Relaxed surfaces of Bi2Sr2ZnTi3O12 (Cmm2)

Miller indices refer to the conventional cell with roughly a = 10.9 Å, b = 11.0 Å, c = 4.3 Å. A slab's termination, or an adsorbate's site, needn't be the most stable one. Unless it was free, the lattice is the bulk crystal's, which may come from another functional.

A (001) slab (6 Bi, 36 O, 6 Sr, 9 Ti and 3 Zn atoms), relaxed in r2SCAN with the first 24 atoms held:
60
Lattice="7.5816 0 0 -0.0297 7.5815 0 0 0 28.9889" pbc="T T F"
Bi 1.705 1.711 11.986
Bi 5.847 5.87 11.986
Sr 5.67 1.904 12.351
Sr 1.882 5.678 12.351
O 0 0 12.748
O 3.791 0 13.016
O -0.015 3.791 13.016
O 3.776 3.791 13.079
Zn 0 0 14.654
Ti 3.791 0 14.778
Ti -0.015 3.791 14.778
Ti 3.776 3.791 14.815
O 1.953 0.023 15.315
O 3.763 1.894 15.319
O 0.015 1.953 15.315
O 1.879 3.77 15.319
O 5.673 3.811 15.319
O 7.537 5.629 15.315
O 3.789 5.688 15.319
O 5.599 7.559 15.315
Bi 1.705 1.711 16.637
Bi 5.847 5.87 16.637
Sr 5.67 1.904 17.003
Sr 1.882 5.678 17.003
O 0 0 8.107
Sr 5.926 1.649 8.146
Sr 1.626 5.933 8.146
O 3.791 0 8.422
O -0.015 3.791 8.422
O 3.776 3.791 8.484
Zn 0 0 9.995
Ti 3.791 0 10.14
Ti -0.015 3.791 10.14
Ti 3.776 3.791 10.171
O 5.641 0.005 10.695
O 3.761 1.886 10.74
O 7.569 1.941 10.695
O 1.872 3.768 10.74
O 5.68 3.813 10.74
O -0.017 5.641 10.695
O 3.791 5.695 10.74
O 1.911 7.577 10.695
O 0 0 17.554
O 3.791 0 17.816
O -0.015 3.791 17.816
O 3.776 3.791 17.76
Zn 0 0 19.458
Ti 3.776 3.791 19.474
Ti 3.791 0 19.554
Ti -0.015 3.791 19.554
O 3.74 1.921 20.053
O 1.907 3.748 20.053
O 5.645 3.834 20.053
O 3.812 5.66 20.053
O 1.97 0.055 20.206
O 0.047 1.97 20.206
O 7.505 5.611 20.206
O 5.582 7.527 20.206
Bi 1.878 1.886 21.231
Bi 5.674 5.696 21.231

A (111) slab (6 Bi, 36 O, 6 Sr, 9 Ti and 3 Zn atoms), relaxed in r2SCAN with the first 22 atoms held:
60
Lattice="7.5816 0 0 0.0297 8.8947 0 0 0 26.7854" pbc="T T F"
Sr 5.7 6.946 11.156
O 3.819 2.84 11.699
O 7.567 2.888 11.665
Zn 7.582 0.878 12.123
Ti 3.791 0.943 12.228
O 1.953 1.204 12.698
O 5.629 1.243 12.674
O 7.596 5.685 12.709
O 3.806 5.718 12.763
Bi 5.877 3.374 12.918
Sr 1.911 3.729 13.129
O 0.045 8.454 13.707
O 3.793 8.506 13.68
Ti 3.806 6.626 14.243
Ti 7.596 6.606 14.211
O 7.582 2.314 14.463
Bi 1.705 0.456 14.708
O 3.791 2.454 14.692
O 1.909 6.907 14.661
O 5.703 6.872 14.683
Sr 5.67 0.483 15.121
O 7.567 5.32 15.629
O 3.565 8.527 6.868
O 7.454 0.38 7.606
Sr 2.02 1.409 7.884
Ti 3.789 7.509 8.211
Zn 0.049 7.633 8.562
O 3.669 3.021 8.819
O 5.471 7.867 8.783
O 0.157 2.986 8.873
Bi 6.149 1.144 9.015
O 2.115 7.983 8.952
O 3.668 5.931 9.58
O 0.176 6.057 9.655
Ti 3.803 4.042 10.174
Ti 0.055 4.127 10.183
O 7.284 8.893 10.455
O 5.721 4.398 10.656
Bi 1.99 6.757 10.75
O 1.915 4.458 10.76
O 3.904 8.745 10.908
O 3.83 5.223 15.662
Zn 0.028 3.289 16.078
Ti 3.796 3.327 16.211
O 5.677 3.63 16.605
O 1.934 3.401 16.667
Bi 5.759 5.882 16.717
O 4.002 7.875 16.776
O 7.455 7.987 16.762
Sr 1.911 6.157 17.129
O 3.968 1.711 17.485
O 7.554 1.733 17.747
Ti 3.849 0.044 18.151
Ti 7.57 0.044 18.227
O 3.617 4.415 18.497
O 1.975 8.63 18.646
O 0.306 4.59 18.69
Bi 1.876 3.25 18.811
O 5.674 0.015 18.906
Sr 5.748 3.031 18.871
